Relaxed crystal structures

KDyS2 (R-3m), relaxed in HSE06:
{"group": "R-3m", "cell": {"a": 4.038, "c": 21.988}, "sites": [["K", "3a", 0, 0, 0], ["Dy", "3b", 0, 0, 0.5], ["S", "6c", 0, 0, 0.2339]]}

KDySe2 (R-3m), relaxed in HSE06:
{"group": "R-3m", "cell": {"a": 4.193, "c": 22.937}, "sites": [["K", "3a", 0, 0, 0], ["Dy", "3b", 0, 0, 0.5], ["Se", "6c", 0, 0, 0.2349]]}

DyCuO2 (R-3m), relaxed in HSE06:
{"group": "R-3m", "cell": {"a": 3.53, "c": 17.09}, "sites": [["Cu", "3a", 0, 0, 0], ["Dy", "3b", 0, 0, 0.5], ["O", "6c", 0, 0, 0.1064]]}

TlDyO2 (R-3m), relaxed in HSE06:
{"group": "R-3m", "cell": {"a": 3.476, "c": 19.417}, "sites": [["Tl", "3a", 0, 0, 0], ["Dy", "3b", 0, 0, 0.5], ["O", "6c", 0, 0, 0.2241]]}

DyAuS2 (R-3m), relaxed in HSE06:
{"group": "R-3m", "cell": {"a": 4.116, "c": 21.979}, "sites": [["Au", "3a", 0, 0, 0], ["Dy", "3b", 0, 0, 0.5], ["S", "6c", 0, 0, 0.1042]]}

DyCuS2 (R-3m), relaxed in r2SCAN:
{"group": "R-3m", "cell": {"a": 4.073, "c": 21.138}, "sites": [["Cu", "3a", 0, 0, 0], ["Dy", "3b", 0, 0, 0.5], ["S", "6c", 0, 0, 0.1001]]}

DyAgS2 (R-3m), relaxed in HSE06:
{"group": "R-3m", "cell": {"a": 4.079, "c": 22.542}, "sites": [["Ag", "3a", 0, 0, 0], ["Dy", "3b", 0, 0, 0.5], ["S", "6c", 0, 0, 0.1044]]}

TlDyS2 (R-3m), relaxed in HSE06:
{"group": "R-3m", "cell": {"a": 4.02, "c": 22.501}, "sites": [["Tl", "3a", 0, 0, 0], ["Dy", "3b", 0, 0, 0.5], ["S", "6c", 0, 0, 0.2324]]}
